Relaxed point defects in Ga3AlP4 (P-43m)

Each is one defect in a periodic cell, named by the atoms that it adds and removes. Nearby atoms may have rearranged, and its site needn't be the most stable one. Unless it was free, the lattice is the bulk crystal's, which may come from another functional.

One P vacancy (Al6Ga18P23, charge +3), relaxed in r2SCAN:
47
Lattice="-5.4598 -5.4598 5.4598 -5.4598 5.4598 5.4598 -5.4598 0 -10.9197" pbc="T T T"
P -6.851 -1.388 -9.518
P -6.849 1.33 -6.808
Ga -7.891 -2.435 -5.761
Al -5.419 0.032 -5.438
Ga -8.218 2.717 -5.433
P -6.797 -1.348 -4.069
P -9.55 1.348 -4.098
Ga -10.882 2.716 -2.765
Ga -8.184 0.031 -2.734
Ga -2.742 -0.021 -2.743
Ga -5.431 2.703 -2.705
Ga -11.217 -2.431 -2.438
P -6.795 -4.06 -1.352
P -14.982 -1.385 -1.389
P -4.093 -1.364 -1.365
P -12.256 1.333 -1.394
P -6.824 1.364 -1.368
P -9.514 -1.35 -1.347
P -9.576 4.069 -1.344
Ga -8.185 -2.744 0.033
Al -10.883 0.032 0.033
Al -5.475 -0.018 -0.013
Ga -8.16 2.704 0.031
P -12.251 -1.395 1.332
P -4.119 1.361 1.343
P -9.537 -4.088 1.377
P -6.826 -1.369 1.362
P -9.525 1.358 1.383
P -6.818 4.101 1.367
Ga -5.464 -2.74 2.691
Ga -8.174 -0.018 2.74
Ga -2.768 0.033 2.69
Ga -10.866 2.718 2.717
Ga -5.478 2.703 2.704
Ga -13.344 -0.295 3.022
P -6.848 -4.054 4.075
P -9.552 -1.363 4.093
P -4.133 -1.354 4.072
P -6.822 1.362 4.095
Al -5.761 5.168 5.163
Ga -8.207 2.708 5.435
Ga -8.235 -2.741 5.464
Al -10.9 -0.015 5.472
Al -5.46 0.023 5.461
P -6.855 -1.345 6.792
P -9.564 1.379 6.812
Ga -8.23 0.038 8.161

One P vacancy (Al6Ga18P23, charge -3), loosely relaxed in r2SCAN:
47
Lattice="-5.4598 -5.4598 5.4598 -5.4598 5.4598 5.4598 -5.4598 0 -10.9197" pbc="T T T"
P -6.67 -1.214 -9.565
Ga -8.157 -0.011 -8.178
P -6.83 1.358 -6.8
Ga -8.494 -3.03 -5.457
Ga -8.17 2.735 -5.478
Al -5.507 -0.074 -5.449
Al -10.317 -4.865 -4.858
P -6.936 -1.487 -4.161
P -4.076 1.309 -4.078
P -9.553 1.377 -4.102
Ga -10.922 -3.043 -3.049
Ga -5.514 -2.752 -2.752
Ga -8.217 -0.069 -2.765
Ga -5.451 2.702 -2.755
Ga -13.653 -0.005 -2.725
Ga -10.931 2.737 -2.719
Ga -2.638 0.028 -2.645
P -9.624 -1.494 -1.497
P -4.098 -1.368 -1.36
P -6.831 1.327 -1.374
P -12.275 1.365 -1.396
P -9.543 4.056 -1.329
P -15.012 -1.202 -1.201
Ga -8.229 -2.766 -0.073
Al -10.937 -0.079 -0.086
Al -5.448 0.017 0.026
Ga -8.189 2.714 0.014
P -6.86 -1.378 1.332
P -9.575 1.323 1.335
P -12.252 -1.404 1.365
P -4.076 1.41 1.391
P -6.791 4.1 1.384
Ga -13.935 -0.005 2.438
Ga -5.492 -2.713 2.749
Ga -8.196 0.012 2.723
Ga -5.387 2.831 2.823
P -12.383 1.295 3.987
P -9.565 -1.364 4.082
P -4.105 -1.333 4.059
P -6.816 1.404 4.09
P -6.684 -4.107 4.238
Ga -8.159 -2.71 5.432
Al -10.949 0.037 5.415
Al -5.464 0.005 5.453
Ga -8.105 2.82 5.513
P -6.853 -1.337 6.814
P -9.561 1.403 6.808

One P vacancy (Al6Ga18P23, charge +1), loosely relaxed in r2SCAN:
47
Lattice="-5.4598 -5.4598 5.4598 -5.4598 5.4598 5.4598 -5.4598 0 -10.9197" pbc="T T T"
P -6.794 -1.34 -9.544
P -6.834 1.324 -6.807
Ga -8.155 -2.733 -5.504
Ga -8.197 2.731 -5.458
Al -10.817 -5.402 -5.375
Al -5.452 -0.023 -5.449
P -6.839 -1.4 -4.086
P -9.556 1.354 -4.095
P -4.092 1.355 -4.082
Ga -8.178 0.006 -2.741
Ga -2.714 -0.01 -2.703
Ga -10.92 2.733 -2.736
Ga -5.461 2.732 -2.723
Ga -11.024 -2.655 -2.637
P -6.857 -4.103 -1.41
P -9.521 -1.384 -1.378
P -4.099 -1.366 -1.362
P -12.28 1.334 -1.38
P -6.818 1.36 -1.371
P -9.564 4.11 -1.393
P -15.005 -1.347 -1.343
Ga -8.182 -2.759 0.004
Al -10.908 -0.011 -0.013
Al -5.461 -0.002 0.009
Ga -8.162 2.746 -0.017
P -12.284 -1.364 1.338
P -9.541 1.37 1.342
P -6.825 -1.384 1.358
P -4.099 1.369 1.386
P -6.818 4.116 1.361
Ga -5.467 -2.748 2.722
Ga -13.689 0.011 2.655
Ga -8.183 -0.005 2.715
Ga -2.733 -0.023 2.732
Ga -10.905 2.714 2.731
Ga -5.477 2.749 2.74
P -6.777 -4.104 4.135
P -9.548 -1.367 4.086
P -4.119 -1.392 4.109
P -6.824 1.365 4.089
Ga -8.2 -2.752 5.444
Al -10.922 0 5.432
Ga -8.167 2.748 5.444
Al -5.462 0.009 5.455
P -6.83 -1.375 6.794
P -9.548 1.376 6.804
Ga -8.203 -0.01 8.179

One P vacancy (Al6Ga18P23, charge -1), relaxed in r2SCAN:
47
Lattice="-5.4598 -5.4598 5.4598 -5.4598 5.4598 5.4598 -5.4598 0 -10.9197" pbc="T T T"
P -6.871 -1.348 -9.488
Ga -8.27 -0.119 -8.029
P -6.905 1.353 -6.812
P -9.55 -1.574 -6.597
Al -5.443 0.01 -5.537
Ga -8.216 2.766 -5.455
Al -10.943 -0.057 -5.403
Al -11.004 -5.14 -5.101
Ga -8.072 -3.112 -5.126
P -6.747 -1.387 -4.126
P -9.557 1.361 -4.096
Ga -11.036 -3.144 -3.112
Ga -8.175 -0.059 -2.778
Ga -13.669 0.014 -2.656
Ga -2.719 0.016 -2.722
Ga -10.885 2.774 -2.73
P -9.571 -1.577 -1.598
P -9.472 4.288 -1.568
P -12.198 1.348 -1.372
P -6.826 1.353 -1.395
P -4.062 -1.343 -1.338
P -15.096 -1.178 -1.159
Al -10.818 -0.124 -0.16
Ga -8.175 -2.736 -0.074
Ga -8.18 2.821 -0.11
Al -5.464 0.029 0.033
P -9.535 -4.096 1.333
P -12.212 -1.365 1.286
P -9.526 1.367 1.256
P -6.825 -1.374 1.363
P -6.818 4.116 1.363
P -4.127 1.366 1.477
Ga -13.534 0.344 2.319
Ga -10.92 -2.738 2.693
Ga -8.183 0.031 2.697
Ga -10.84 2.753 2.717
Ga -5.482 -2.735 2.795
Ga -5.467 2.823 2.837
P -12.228 1.39 4.043
P -6.871 -4.074 4.147
P -9.582 -1.349 4.072
P -6.815 1.357 4.126
Al -10.922 0.021 5.447
Ga -8.259 -2.709 5.482
Ga -8.18 2.73 5.497
P -6.908 -1.373 6.862
P -9.573 1.375 6.856

One P vacancy (Al6Ga18P23, charge -2, atomic moments summing to 0.5 μB), loosely relaxed in r2SCAN:
47
Lattice="-5.4598 -5.4598 5.4598 -5.4598 5.4598 5.4598 -5.4598 0 -10.9197" pbc="T T T"
P -6.759 -1.256 -9.535
Ga -8.224 -0.059 -8.105
P -6.884 1.357 -6.792
P -9.554 -1.464 -6.734
Al -5.5 -0.051 -5.484
Al -10.926 -0.033 -5.442
Ga -8.197 2.763 -5.447
Ga -8.325 -3.183 -5.262
Al -10.741 -4.986 -5.08
P -6.864 -1.477 -4.142
P -4.096 1.331 -4.103
P -9.557 1.367 -4.098
Ga -10.983 -3.148 -3.074
Ga -8.2 -0.079 -2.773
Ga -5.465 2.719 -2.76
Ga -13.631 0 -2.692
Ga -2.687 0.025 -2.698
Ga -10.9 2.766 -2.726
P -9.594 -1.561 -1.55
P -9.504 4.191 -1.452
P -4.073 -1.35 -1.357
P -6.835 1.339 -1.391
P -12.216 1.351 -1.385
P -15.046 -1.185 -1.189
Ga -8.203 -2.756 -0.059
Al -10.863 -0.11 -0.126
Ga -8.192 2.773 -0.055
Al -5.455 0.029 0.02
P -12.24 -1.36 1.335
P -6.842 -1.367 1.342
P -9.544 1.345 1.297
P -4.104 1.394 1.429
P -6.805 4.108 1.372
Ga -13.695 0.254 2.432
Ga -8.183 0.028 2.713
Ga -10.9 2.731 2.716
Ga -5.481 -2.713 2.755
Ga -5.432 2.827 2.83
P -9.574 -1.35 4.078
P -12.263 1.36 4.062
P -6.814 1.385 4.116
P -6.796 -4.075 4.162
Ga -8.213 -2.702 5.455
Al -10.91 0.031 5.455
Ga -8.136 2.789 5.505
P -6.864 -1.374 6.836
P -9.539 1.393 6.841

One Ga vacancy (Al6Ga17P24, charge -3), relaxed in r2SCAN:
47
Lattice="-5.4598 -5.4598 5.4598 -5.4598 5.4598 5.4598 -5.4598 0 -10.9197" pbc="T T T"
P -6.808 -1.344 -9.551
Ga -8.139 0.024 -8.096
P -6.721 1.429 -6.919
P -9.558 -1.377 -6.796
Al -5.55 0.025 -5.499
Ga -8.133 2.633 -5.522
Ga -8.245 -2.824 -5.405
P -6.847 -1.376 -4.085
P -9.554 1.354 -4.101
P -4.098 1.355 -4.124
P -9.654 -4.027 -4.003
P -12.194 -1.438 -4.024
Ga -5.49 -2.724 -2.719
Ga -8.25 -0.049 -2.671
Ga -2.731 0.022 -2.733
Ga -10.92 2.706 -2.731
P -6.861 -4.097 -1.366
P -14.989 -1.374 -1.377
P -9.64 -1.437 -1.442
P -4.091 -1.36 -1.353
P -12.284 1.352 -1.363
P -6.812 1.373 -1.374
P -9.568 4.116 -1.375
Ga -8.25 -2.649 -0.051
Al -10.86 -0.045 -0.054
Al -16.287 0.028 0.035
Al -5.453 0.022 0.017
Ga -8.206 2.734 -0.023
P -12.281 -1.378 1.328
P -6.818 -1.364 1.373
P -9.569 1.382 1.372
P -4.053 1.361 1.362
P -6.827 4.1 1.351
Ga -13.696 0.026 2.631
Ga -10.92 -2.725 2.697
Ga -8.189 0.017 2.728
Ga -5.425 2.737 2.713
Ga -5.461 -2.727 2.758
P -6.823 -4.106 4.12
P -9.56 -1.363 4.083
P -6.806 1.383 4.082
Al -10.926 0.023 5.441
Ga -8.128 -2.648 5.505
Al -5.517 -0.043 5.508
Ga -8.17 2.733 5.477
P -9.565 1.373 6.831
Ga -8.125 -0.052 8.122

One Ga vacancy (Al6Ga17P24, charge -2, atomic moments summing to 0.5 μB), relaxed in r2SCAN:
47
Lattice="-5.4598 -5.4598 5.4598 -5.4598 5.4598 5.4598 -5.4598 0 -10.9197" pbc="T T T"
P -6.809 -1.331 -9.552
Ga -8.153 0.048 -8.138
P -6.794 1.462 -6.856
P -9.535 -1.366 -6.801
Al -5.5 0.052 -5.499
Ga -8.196 2.69 -5.474
Al -10.857 -5.398 -5.42
Ga -8.191 -2.8 -5.447
Al -10.965 -0.069 -5.409
P -6.823 -1.362 -4.113
P -9.571 1.336 -4.087
P -9.6 -3.988 -4.043
P -12.233 -1.48 -4.043
Ga -13.594 -0.067 -2.781
Ga -5.477 2.726 -2.763
Ga -5.472 -2.726 -2.731
Ga -8.245 -0.074 -2.697
Ga -2.725 0.012 -2.731
Ga -10.92 2.721 -2.734
P -6.84 -4.091 -1.36
P -9.608 -1.474 -1.409
P -4.085 -1.365 -1.356
P -12.264 1.336 -1.384
P -6.832 1.355 -1.382
P -9.562 4.125 -1.381
Al -10.875 -0.063 -0.052
Ga -8.205 -2.672 -0.018
Al -5.46 0.012 0.006
Ga -8.205 2.731 -0.025
P -9.543 -4.095 1.349
P -12.297 -1.365 1.343
P -6.805 -1.364 1.381
P -9.567 1.365 1.355
P -4.075 1.367 1.35
P -6.828 4.091 1.354
Ga -8.191 0.007 2.727
Ga -13.685 0.053 2.66
Ga -5.443 2.727 2.726
Ga -5.44 -2.727 2.758
P -6.827 -4.094 4.111
P -9.575 -1.366 4.075
P -6.811 1.36 4.098
Al -10.92 0.014 5.449
Ga -8.17 -2.67 5.472
Ga -8.17 2.731 5.477
P -9.549 1.362 6.835
P -9.558 -1.355 9.555

One Al vacancy (Al5Ga18P24, charge -3), relaxed in r2SCAN:
47
Lattice="-5.4598 -5.4598 5.4598 -5.4598 5.4598 5.4598 -5.4598 0 -10.9197" pbc="T T T"
P -6.821 1.349 -6.86
P -9.555 -1.381 -6.823
Ga -8.233 2.759 -5.562
Al -5.46 0.008 -5.489
Ga -8.252 -2.783 -5.391
P -9.651 -4.185 -4.184
P -12.178 4.171 -4.2
P -6.816 -1.349 -4.1
P -9.567 1.39 -4.106
Ga -10.858 -2.781 -2.789
Ga -11.022 2.753 -2.77
Ga -5.456 -2.7 -2.709
Ga -8.208 0.014 -2.75
Ga -2.668 0.084 -2.682
P -6.818 -4.09 -1.351
P -4.06 -1.358 -1.361
P -9.568 -1.343 -1.358
P -12.317 1.349 -1.352
P -6.826 1.379 -1.376
P -9.559 4.092 -1.394
Ga -8.19 -2.705 -0.002
Al -10.945 0.012 0.009
Al -5.437 0.011 -0.011
Ga -8.189 2.765 -0.002
P -4.063 1.349 1.349
P -9.56 -4.089 1.352
P -12.32 -1.36 1.357
P -6.813 -1.343 1.356
P -9.552 1.378 1.373
P -6.818 4.091 1.391
Ga -10.923 -2.698 2.708
Ga -2.675 -0.102 2.671
Ga -8.172 0.014 2.748
Ga -13.708 0.084 2.678
Ga -5.521 -2.781 2.783
Ga -5.358 2.753 2.768
P -9.56 -1.352 4.102
P -6.811 1.388 4.104
P -6.724 -4.185 4.181
P -4.205 4.173 4.199
Ga -8.122 -2.785 5.391
Al -10.917 0.007 5.489
Al -5.457 -0.015 5.457
Ga -8.147 2.758 5.556
P -6.818 -1.377 6.819
P -9.555 1.349 6.858
Ga -8.244 -0.105 8.245

One Al vacancy (Al5Ga18P24, charge -2, atomic moments summing to 0.5 μB), relaxed in r2SCAN:
47
Lattice="-5.4598 -5.4598 5.4598 -5.4598 5.4598 5.4598 -5.4598 0 -10.9197" pbc="T T T"
P -6.79 -1.261 -9.584
P -6.836 1.369 -6.841
Al -5.479 -0.004 -5.489
Ga -8.229 2.795 -5.539
Ga -8.259 -2.814 -5.423
P -9.632 -4.222 -4.142
P -6.84 -1.378 -4.114
P -9.554 1.399 -4.114
P -4.116 1.362 -4.114
Ga -10.875 -2.792 -2.785
Ga -8.204 0.005 -2.752
Ga -10.958 2.777 -2.77
Ga -5.463 -2.715 -2.723
Ga -13.657 -0.082 -2.714
Ga -2.705 0.064 -2.711
P -9.565 -1.359 -1.369
P -4.08 -1.355 -1.378
P -12.293 1.365 -1.382
P -6.825 1.366 -1.373
P -9.544 4.097 -1.378
P -15.079 -1.239 -1.295
Ga -8.194 -2.721 -0.001
Al -10.933 0.012 -0.001
Al -5.446 0.002 0.002
Ga -8.181 2.748 0.001
P -12.301 -1.355 1.367
P -6.814 -1.37 1.37
P -9.546 1.37 1.371
P -4.09 1.372 1.361
P -6.822 4.102 1.382
Ga -10.917 -2.71 2.717
Ga -8.171 0.006 2.747
Ga -2.735 -0.034 2.722
Ga -13.669 0.059 2.71
Ga -5.506 -2.808 2.79
Ga -5.38 2.796 2.77
P -9.548 -1.362 4.107
P -4.113 -1.393 4.11
P -12.267 1.368 4.112
P -6.807 1.403 4.096
P -6.763 -4.224 4.165
Ga -8.13 -2.797 5.402
Al -10.9 0.009 5.487
Al -5.459 0.004 5.457
Ga -8.149 2.784 5.503
P -6.803 -1.392 6.798
P -9.527 1.367 6.848

One interstitial P atom (Al6Ga18P25, charge +1), loosely relaxed in r2SCAN:
49
Lattice="-5.4598 -5.4598 5.4598 -5.4598 5.4598 5.4598 -5.4598 0 -10.9197" pbc="T T T"
P -6.722 1.223 -6.934
Ga -8.181 -2.674 -5.466
Al -5.38 -0.057 -5.472
Ga -8.245 1.859 -5.395
P -8.759 3.987 -4.983
P -9.562 -3.971 -4.065
P -6.785 -1.36 -4.094
P -9.724 0.998 -3.906
Ga -10.827 2.809 -2.806
Ga -5.409 -2.678 -2.714
Ga -10.944 -2.614 -2.719
Ga -2.706 0.049 -2.731
Ga -8.134 -0.132 -2.615
P -4.058 -1.3 -1.377
P -6.818 1.392 -1.392
P -12.239 1.494 -1.41
P -9.453 4.119 -1.395
P -6.78 -3.962 -1.289
P -9.57 -1.374 -1.269
Al -10.845 0.178 -0.061
Al -5.451 0.035 -0.021
Ga -8.113 2.778 0.005
Ga -8.193 -2.698 0.08
P -9.561 -4.088 1.36
P -6.823 -1.299 1.359
P -12.24 -1.054 1.366
P -4.089 1.38 1.352
P -9.498 1.457 1.369
P -6.766 4.15 1.381
Ga -2.722 -0.059 2.631
Ga -10.963 -2.706 2.66
Ga -5.463 -2.686 2.687
Ga -8.172 0.054 2.715
Ga -5.407 2.748 2.736
Ga -13.62 0.213 2.835
P -9.603 -1.308 4.031
P -6.855 -3.991 4.066
P -4.081 -1.355 4.051
P -6.791 1.398 4.092
Al -5.481 -5.294 5.449
Ga -8.273 -2.7 5.408
Al -5.542 -0.109 5.407
Ga -8.163 2.783 5.405
Al -10.897 0.058 5.452
P -6.768 4.118 6.738
P -6.911 -1.375 6.802
P -9.536 1.459 6.764
Ga -8.091 0.189 8.076
P -9.564 -1.045 9.404

One interstitial P atom (Al6Ga18P25, charge +3), relaxed in r2SCAN:
49
Lattice="-5.4598 -5.4598 5.4598 -5.4598 5.4598 5.4598 -5.4598 0 -10.9197" pbc="T T T"
P -6.834 1.339 -6.833
Ga -8.224 -2.518 -5.432
Al -5.482 0.034 -5.414
Ga -8.226 2.593 -5.437
P -9.558 -4.082 -4.094
P -6.83 -1.309 -4.035
P -9.605 1.339 -4.037
Ga -10.885 2.834 -2.771
Ga -5.482 -2.701 -2.693
Ga -8.196 0.031 -2.68
Ga -2.774 0.014 -2.7
Ga -11.01 -2.632 -2.645
Ga -5.406 2.685 -2.624
P -6.832 -4.037 -1.307
P -9.543 -1.367 -1.347
P -15.028 -1.325 -1.313
P -4.136 -1.331 -1.343
P -12.342 1.375 -1.311
P -6.864 1.402 -1.326
P -9.593 4.099 -1.292
P -13.665 0.032 0.029
Al -10.804 0.031 0.034
Al -5.492 0.022 0.026
Al -0.173 0.033 0.019
Ga -8.202 -2.705 0.061
Ga -8.2 2.741 0.058
P -9.578 -4.067 1.386
P -1.441 -1.364 1.393
P -12.341 -1.322 1.367
P -6.851 -1.329 1.395
P -9.561 1.409 1.429
P -4.116 1.39 1.381
P -6.857 4.131 1.397
Ga -5.504 -2.7 2.743
Ga -2.783 0.022 2.737
Ga -5.563 2.682 2.679
Ga -8.208 0.014 2.758
Ga -13.674 0.034 2.926
P -6.883 -4.046 4.086
P -9.585 -1.325 4.124
P -4.16 -1.309 4.092
P -6.867 1.401 4.128
Ga -8.243 -2.72 5.464
Al -10.956 0.015 5.488
Al -5.509 0.038 5.467
Ga -8.248 2.754 5.454
P -6.847 -1.361 6.81
P -9.614 1.418 6.82
Ga -8.236 0.031 8.052

One interstitial P atom (Al6Ga18P25, charge -1), loosely relaxed in r2SCAN:
49
Lattice="-5.4598 -5.4598 5.4598 -5.4598 5.4598 5.4598 -5.4598 0 -10.9197" pbc="T T T"
P -6.819 1.252 -6.999
Ga -8.191 2.515 -5.6
Ga -8.194 -2.713 -5.491
Al -5.481 0.016 -5.47
P -9.695 -3.882 -4.06
P -6.844 -1.339 -4.116
P -4.033 1.291 -4.071
P -9.578 1.355 -4.131
Ga -8.217 -0.004 -2.761
Ga -10.911 2.81 -2.836
Ga -5.504 -2.704 -2.739
Ga -11.03 -2.57 -2.717
Ga -2.672 -0.049 -2.728
Ga -5.397 2.569 -2.607
P -12.255 1.488 -1.485
P -14.971 -1.38 -1.388
P -4.112 -1.357 -1.379
P -9.601 -1.263 -1.363
P -9.581 4.109 -1.353
P -6.848 -3.968 -1.256
P -6.875 1.317 -1.324
Al -16.282 0.037 0.003
Al -5.484 -0.018 0.008
Al -11.022 0.093 -0.004
Ga -8.227 2.725 0.005
Ga -8.272 -2.637 0.056
P -11.796 -2.08 0.955
P -13.077 -0.337 0.995
P -4.103 1.359 1.323
P -6.81 4.061 1.337
P -6.86 -1.326 1.397
P -9.606 1.384 1.377
Ga -2.724 -0.066 2.596
Ga -5.49 -2.703 2.719
Ga -8.233 0.023 2.727
Ga -5.43 2.744 2.697
Ga -13.855 0.307 2.968
P -4.098 -1.338 4.046
P -6.83 1.379 4.043
P -6.795 -4.1 4.085
P -9.581 -1.356 4.101
Ga -8.19 -2.732 5.438
Al -5.479 0.013 5.416
Ga -8.198 2.718 5.402
Al -10.947 0.023 5.464
P -6.807 4.1 6.689
P -6.901 -1.284 6.78
P -9.585 1.404 6.806
Ga -8.205 0.073 8.174

One interstitial P atom (Al6Ga18P25, charge -3), loosely relaxed in r2SCAN:
49
Lattice="-5.4598 -5.4598 5.4598 -5.4598 5.4598 5.4598 -5.4598 0 -10.9197" pbc="T T T"
Ga -8.194 0 -8.177
P -9.498 -1.415 -6.801
P -6.827 1.349 -6.808
Ga -8.19 2.722 -5.453
Al -10.845 -0.042 -5.406
Al -5.584 -0.065 -5.344
Ga -8.17 -2.649 -5.249
P -9.601 -4.134 -4.076
P -4.12 1.349 -4.1
P -9.64 1.476 -4.08
P -7.117 -0.931 -3.809
Ga -5.675 -2.635 -2.754
Ga -2.748 -0.014 -2.757
Ga -10.912 -2.747 -2.704
Ga -11.068 2.719 -2.731
Ga -5.469 2.717 -2.733
Ga -8.394 0.31 -2.481
P -12.329 1.112 -1.665
P -6.878 -4.124 -1.355
P -4.129 -1.391 -1.415
P -9.613 -1.348 -1.288
P -9.654 4.048 -1.284
P -6.802 1.475 -1.238
Ga -8.2 -2.742 0.012
Al -10.96 0.041 0.049
Al -5.475 -0.037 -0.006
Ga -8.228 2.704 0.131
P -11.485 2.192 0.559
P -1.42 -1.343 1.32
P -6.718 -1.49 1.378
P -12.313 -1.381 1.392
P -9.264 1.104 1.436
P -4.111 1.332 1.367
P -6.815 4.101 1.384
Ga -5.358 -2.824 2.73
Ga -5.469 2.699 2.737
Ga -13.721 -0.058 2.772
Ga -7.985 -0.115 2.8
P -6.81 -4.148 4.048
P -9.515 -1.409 4.093
P -6.746 1.322 4.165
Ga -8.184 -2.831 5.413
Al -10.949 -0.031 5.397
Ga -8.209 2.703 5.412
Al -5.45 5.437 5.435
P -6.795 -1.5 6.731
P -9.57 1.299 6.726
Ga -8.22 -0.125 7.974
P -9.545 -1.384 9.509

One interstitial P atom (Al6Ga18P25, charge +2, atomic moments summing to 0.6 μB), loosely relaxed in r2SCAN:
49
Lattice="-5.4598 -5.4598 5.4598 -5.4598 5.4598 5.4598 -5.4598 0 -10.9197" pbc="T T T"
P -6.682 1.228 -6.971
Ga -8.172 -2.668 -5.478
Al -5.371 -0.05 -5.463
Ga -8.157 1.947 -5.464
P -8.869 4.064 -4.843
P -9.543 -3.994 -4.093
P -6.787 -1.351 -4.103
P -9.67 1.115 -3.963
Ga -10.911 -2.614 -2.753
Ga -13.56 0.151 -2.814
Ga -5.467 2.719 -2.754
Ga -10.87 2.82 -2.768
Ga -5.407 -2.671 -2.724
Ga -2.717 0.048 -2.734
Ga -8.117 -0.086 -2.648
P -4.063 -1.303 -1.374
P -6.81 1.391 -1.377
P -12.251 1.471 -1.402
P -9.46 4.11 -1.387
P -6.764 -3.969 -1.3
P -9.558 -1.355 -1.319
Al -10.858 0.146 -0.072
Ga -8.174 -2.676 0.049
Al -5.442 0.036 -0.013
Ga -8.131 2.755 0.012
P -9.546 -4.07 1.342
P -12.254 -1.14 1.35
P -6.815 -1.296 1.359
P -9.523 1.43 1.367
P -4.085 1.397 1.361
P -6.787 4.143 1.381
Ga -2.734 -0.051 2.633
Ga -5.459 -2.68 2.684
Ga -8.182 0.042 2.709
Ga -5.467 2.716 2.727
Ga -13.619 0.203 2.855
P -6.858 -3.987 4.049
P -9.593 -1.311 4.042
P -4.079 -1.35 4.053
P -6.821 1.387 4.096
Al -5.534 -5.29 5.446
Ga -8.25 -2.691 5.419
Al -5.521 -0.074 5.394
Ga -8.184 2.767 5.417
Al -10.902 0.041 5.46
P -6.788 4.111 6.747
P -6.878 -1.358 6.802
P -9.545 1.43 6.788
P -9.542 -1.135 9.466

One interstitial Ga atom (Al6Ga19P24, charge +3), relaxed in r2SCAN:
49
Lattice="-5.4598 -5.4598 5.4598 -5.4598 5.4598 5.4598 -5.4598 0 -10.9197" pbc="T T T"
P -6.809 1.32 -6.852
Ga -8.188 -2.575 -5.461
Ga -8.185 2.589 -5.463
Al -5.449 0.004 -5.444
P -9.571 -4.092 -4.096
P -6.792 -1.35 -4.071
P -9.564 1.321 -4.072
Ga -10.844 2.807 -2.811
Ga -10.991 -2.652 -2.654
Ga -8.157 -0.001 -2.718
Ga -2.741 -0.015 -2.733
Ga -5.358 2.649 -2.643
P -9.506 -1.388 -1.376
P -4.099 -1.358 -1.37
P -12.267 1.363 -1.369
P -6.825 1.369 -1.359
P -6.796 -4.067 -1.346
P -9.561 4.07 -1.331
Ga -8.163 -2.732 0.026
Ga -13.648 0.005 0.002
Al -10.773 0.006 0.001
Al -5.458 -0.01 -0.002
Al -0.143 0.005 -0.006
Ga -8.17 2.717 0.014
P -9.541 -4.095 1.352
P -12.27 -1.365 1.357
P -6.817 -1.359 1.366
P -1.409 -1.391 1.371
P -9.52 1.38 1.391
P -4.089 1.368 1.354
P -6.83 4.114 1.355
Ga -5.555 2.649 2.639
Ga -5.475 -2.731 2.719
Ga -8.172 -0.013 2.727
Ga -2.756 -0.001 2.712
Ga -10.899 2.729 2.735
Ga -13.641 0.011 2.878
P -6.854 -4.081 4.063
P -9.541 -1.346 4.101
P -4.121 -1.35 4.066
P -6.83 1.364 4.104
P -4.101 4.097 4.096
Ga -8.203 -2.743 5.443
Al -5.464 0.003 5.441
Ga -8.212 2.726 5.427
Al -10.916 -0.005 5.457
P -6.813 -1.39 6.786
P -9.578 1.392 6.801
Ga -8.194 0.008 8.037

One interstitial Ga atom (Al6Ga19P24, charge +1), loosely relaxed in r2SCAN:
49
Lattice="-5.4598 -5.4598 5.4598 -5.4598 5.4598 5.4598 -5.4598 0 -10.9197" pbc="T T T"
P -6.819 -1.338 -9.539
P -6.826 1.37 -6.823
P -9.56 4.094 -6.816
Ga -8.327 -2.603 -5.613
Ga -8.208 2.712 -5.464
Al -5.485 0.022 -5.431
P -9.572 -4.094 -4.092
P -6.847 -1.343 -4.07
P -9.571 1.368 -4.084
P -4.094 1.366 -4.086
Ga -10.941 -2.724 -2.734
Ga -8.216 0.025 -2.705
Ga -2.693 0.048 -2.725
Ga -10.961 2.705 -2.74
Ga -5.458 2.713 -2.712
Ga -5.303 -2.599 -2.591
P -9.545 -1.396 -1.383
P -12.322 1.356 -1.393
P -6.836 1.37 -1.35
P -6.832 -4.098 -1.345
P -4.01 -1.247 -1.264
P -9.655 3.99 -1.259
Ga -8.203 -2.732 0.009
Al -10.882 -0.049 -0.04
Al -5.472 0.051 0.043
Ga -8.165 2.717 0.051
P -6.84 -1.354 1.349
P -12.303 -1.405 1.382
Ga -12.352 1.429 1.441
P -9.529 1.362 1.399
P -4.097 1.416 1.371
P -6.82 4.119 1.38
Ga -5.484 -2.712 2.699
Ga -2.728 0.051 2.701
Ga -5.464 2.752 2.743
Ga -8.177 -0.015 2.759
Ga -13.79 -0.161 2.869
P -4.188 -1.25 4.008
P -6.806 -4.057 4.102
P -9.556 -1.368 4.093
P -6.845 1.4 4.096
Al -5.465 5.458 5.443
Ga -8.193 -2.709 5.456
Al -10.901 -0.008 5.464
Al -5.504 0.046 5.47
Ga -8.17 2.749 5.495
P -6.831 -1.355 6.821
P -9.563 1.386 6.821
Ga -8.225 -0.018 8.172

One interstitial Ga atom (Al6Ga19P24, charge +2, atomic moments summing to 0.6 μB), relaxed in r2SCAN:
49
Lattice="-5.4598 -5.4598 5.4598 -5.4598 5.4598 5.4598 -5.4598 0 -10.9197" pbc="T T T"
P -6.808 1.327 -6.851
Ga -8.187 -2.584 -5.463
Ga -8.186 2.6 -5.463
Al -5.446 0.008 -5.448
P -9.58 -4.064 -4.08
P -6.796 -1.34 -4.072
P -9.563 1.325 -4.076
Ga -10.857 2.8 -2.797
Ga -10.975 -2.657 -2.669
Ga -8.171 -0.003 -2.714
Ga -2.73 -0.019 -2.736
Ga -5.386 2.654 -2.659
P -9.519 -1.382 -1.362
P -4.094 -1.36 -1.371
P -12.252 1.395 -1.387
P -6.828 1.357 -1.353
P -6.796 -4.067 -1.343
P -9.557 4.082 -1.338
Ga -8.171 -2.734 0.027
Ga -13.646 0.001 -0.001
Al -10.802 0.009 0.007
Al -5.458 -0.013 -0.002
Al -0.113 0.008 -0.01
Ga -8.176 2.717 0.008
P -4.086 1.355 1.347
P -9.537 -4.103 1.362
P -12.253 -1.387 1.385
P -6.821 -1.36 1.368
P -1.396 -1.383 1.357
P -9.53 1.381 1.392
P -6.826 4.093 1.355
Ga -5.471 -2.726 2.719
Ga -8.186 -0.018 2.732
Ga -2.742 -0.003 2.709
Ga -10.903 2.734 2.735
Ga -5.525 2.652 2.654
Ga -13.64 0.014 2.861
P -6.845 -4.08 4.064
P -9.548 -1.365 4.104
P -4.118 -1.34 4.066
P -6.835 1.357 4.094
P -4.12 4.073 4.071
Ga -8.198 -2.743 5.447
Al -5.468 0.007 5.445
Ga -8.204 2.725 5.427
Al -10.918 -0.012 5.459
P -6.817 -1.378 6.795
P -9.578 1.393 6.798
Ga -8.195 0.013 8.056
